Relaxed surfaces of Cr2Ti2GaC3 (P63/mmc)

Miller indices refer to the conventional cell with roughly a = 3.0 Å, c = 22.5 Å. A slab's termination, or an adsorbate's site, needn't be the most stable one. Unless it was free, the lattice is the bulk crystal's, which may come from another functional.

A (0001) slab (6 C, 4 Cr, 2 Ga and 4 Ti atoms, net moment 9.4 μB), relaxed in r2SCAN with the first 9 atoms held:
16
Lattice="3.0148 0 0 -1.5074 2.6109 0 0 0 35.0746" pbc="T T F"
Ti 0 1.741 11.741
C 0 0 12.965
Ti 1.507 0.87 14.188
C 0 1.741 15.55
Cr 0 0 16.495
Ga 1.507 0.87 18.58
Cr 0 0 20.665
C 0 1.741 21.609
Ti 1.507 0.87 22.971
Ga 0 1.741 7.314
Cr 0 0 9.422
C 1.507 0.87 10.38
C 0 0 24.205
Ti 0 1.741 25.406
C 1.507 0.87 26.809
Cr 0 0 27.714

A (10-10) slab (24 C, 16 Cr, 8 Ga and 16 Ti atoms, net moment 34.1 μB), relaxed in r2SCAN:
64
Lattice="3.0148 0 0 0 22.4596 0 0 0 29.4952" pbc="T T F"
Ga 0 16.845 7.715
Cr 1.507 14.778 8.417
Cr 1.507 18.912 8.417
C 0 13.727 9.122
C 0 19.963 9.122
Ti 1.507 12.438 10.057
Ga 1.507 16.845 10.143
Ti 1.507 21.251 10.057
C 0 0.065 10.776
C 0 11.164 10.776
Cr 0 14.732 10.866
Cr 0 18.958 10.866
Ti 1.507 1.21 11.739
Ti 1.507 10.02 11.739
C 1.507 13.765 11.709
C 1.507 19.924 11.709
C 0 2.596 12.566
C 0 8.634 12.566
Ti 0 12.45 12.599
Ti 0 21.24 12.599
Ga 0 16.845 12.669
C 1.507 0.013 13.429
Cr 1.507 3.464 13.446
Cr 1.507 7.766 13.446
C 1.507 11.217 13.429
Cr 1.507 14.756 13.454
Cr 1.507 18.933 13.454
Ga 0 5.615 14.224
Ti 0 1.214 14.327
Ti 0 10.016 14.327
C 0 13.793 14.321
C 0 19.896 14.321
C 1.507 2.563 15.174
C 1.507 8.667 15.174
Ti 1.507 12.444 15.168
Ti 1.507 21.246 15.168
Ga 1.507 16.845 15.271
Cr 0 3.526 16.042
Cr 0 7.704 16.042
Cr 0 14.693 16.049
Cr 0 18.996 16.049
C 0 11.242 16.066
C 0 22.447 16.066
Ga 1.507 5.615 16.826
Ti 1.507 1.22 16.897
Ti 1.507 10.01 16.897
C 1.507 13.826 16.929
C 1.507 19.863 16.929
C 0 2.535 17.786
C 0 8.695 17.786
Ti 0 12.44 17.757
Ti 0 21.25 17.757
Cr 1.507 3.502 18.629
Cr 1.507 7.728 18.629
C 1.507 11.295 18.72
C 1.507 22.394 18.72
Ti 0 1.209 19.439
Ga 0 5.615 19.353
Ti 0 10.021 19.439
C 1.507 2.497 20.373
C 1.507 8.733 20.373
Cr 0 3.548 21.078
Cr 0 7.682 21.078
Ga 1.507 5.615 21.78

A (10-12) slab (30 C, 20 Cr, 10 Ga and 20 Ti atoms, net moment 42.4 μB), relaxed in r2SCAN:
80
Lattice="3.0148 0 0 0 23.0587 0 0 0 31.5573" pbc="T T F"
Cr 0 18.195 7.615
C 1.507 19.097 8.45
Ga 0 15.829 8.734
Cr 1.507 13.694 9.127
C 0 12.518 9.564
Ti 0 20.182 9.66
Cr 1.507 17.774 9.969
Ti 1.507 11.048 10.196
C 0 9.64 10.617
C 1.507 21.263 10.623
C 0 18.539 10.995
Ga 1.507 15.35 11.205
Ti 1.507 8.313 11.309
Cr 0 13.114 11.492
C 0 6.769 11.827
Ti 0 22.18 11.808
C 1.507 11.985 12.101
Ti 1.507 19.632 12.148
Cr 1.507 5.727 12.499
Cr 0 17.208 12.491
Ti 0 10.506 12.674
C 1.507 0.304 12.885
Ga 0 3.491 12.968
C 1.507 9.113 13.215
C 0 20.669 13.22
C 1.507 17.95 13.542
Ga 0 14.794 13.69
Ti 0 7.757 13.84
Cr 0 1.009 13.885
Cr 1.507 12.574 14.009
C 1.507 6.26 14.379
Ti 1.507 21.655 14.352
C 0 11.447 14.631
Ti 0 19.08 14.671
Cr 0 5.15 15.035
Cr 1.507 16.644 15.054
Ti 1.507 9.954 15.189
Ga 1.507 2.892 15.306
C 0 22.821 15.449
C 0 8.573 15.779
C 1.507 20.102 15.779
C 0 17.383 16.109
Ga 1.507 14.254 16.252
Ti 1.507 7.192 16.368
Cr 1.507 0.501 16.503
Cr 0 11.996 16.522
C 0 5.699 16.927
Ti 0 21.124 16.886
C 1.507 10.886 17.178
Ti 1.507 18.55 17.205
Cr 1.507 4.572 17.549
Ti 0 9.389 17.718
Cr 0 16.137 17.673
Ga 0 2.352 17.868
C 1.507 22.254 18.015
C 1.507 8.033 18.343
C 0 19.535 18.337
Ga 0 13.655 18.59
C 1.507 16.842 18.672
Ti 0 6.64 18.884
Cr 1.507 11.419 19.059
Cr 0 22.997 19.066
Ti 1.507 20.573 19.409
C 1.507 5.161 19.456
C 0 10.377 19.731
Ti 0 18.025 19.75
Cr 0 4.032 20.066
Ti 1.507 8.833 20.248
Ga 1.507 1.796 20.353
C 0 21.666 20.563
C 0 7.506 20.941
C 1.507 18.942 20.934
Ti 1.507 6.098 21.361
Cr 1.507 22.43 21.588
Ti 0 20.022 21.898
C 0 4.628 21.993
Cr 1.507 3.452 22.43
Ga 0 1.317 22.824
C 1.507 21.108 23.107
Cr 0 22.009 23.942

A (10-11) slab (24 C, 16 Cr, 8 Ga and 16 Ti atoms, net moment 34.6 μB), relaxed in r2SCAN with the first 38 atoms held:
64
Lattice="3.0148 0 0 1.5074 22.6109 0 0 0 29.5878" pbc="T T F"
C 3.015 10.552 11.648
Ti 1.507 20.592 11.939
Cr 3.015 14.058 12.055
C 3.015 1.764 12.379
Ti 1.507 9.236 12.371
Cr 3.015 18.2 12.537
C 1.507 13.019 12.811
C 3.015 21.706 12.945
C 3.015 7.783 13.078
Cr 1.507 2.602 13.352
Ti 3.015 11.566 13.518
C 1.507 19.038 13.51
Cr 1.507 6.744 13.834
Ti 3.015 0.21 13.95
Ga 3.015 15.928 14.025
C 1.507 10.25 14.241
Ga 3.015 4.572 14.457
Ti 3.015 20.29 14.532
Cr 1.507 13.756 14.649
C 1.507 1.463 14.972
Ti 3.015 8.934 14.964
Cr 1.507 17.899 15.13
C 3.015 12.718 15.404
C 1.507 21.405 15.538
C 1.507 7.481 15.672
Cr 3.015 2.3 15.946
Ti 1.507 11.265 16.112
C 3.015 18.736 16.104
Cr 3.015 6.442 16.427
Ti 3.015 22.52 16.544
Ga 1.507 15.627 16.619
C 3.015 9.949 16.835
Ga 1.507 4.271 17.051
Ti 1.507 19.989 17.126
Cr 3.015 13.455 17.242
C 3.015 1.161 17.565
Ti 1.507 8.633 17.558
C 1.507 12.416 17.998
Cr 3.015 18.707 7.6
C 1.507 19.698 8.339
Ga 3.015 16.449 8.958
Ti 3.015 20.904 9.432
Cr 1.507 14.361 9.613
Cr 1.507 18.527 9.973
C 3.015 13.249 10.212
C 1.507 22.075 10.295
C 3.015 19.388 10.913
Ti 1.507 11.88 11.023
Ti 1.507 0.5 11.404
Ga 1.507 16.237 11.459
C 3.015 21.035 18.199
C 3.015 7.229 18.282
Cr 1.507 1.995 18.528
Ti 3.015 10.958 18.658
Cr 1.507 6.178 19.018
Ti 1.507 22.233 19.055
Ga 3.015 3.999 19.519
C 1.507 9.711 19.494
C 1.507 0.785 20.14
Ti 3.015 8.366 20.075
C 1.507 6.98 20.864
Cr 3.015 1.744 20.966
Cr 3.015 5.858 21.447
Ga 1.507 3.716 21.919
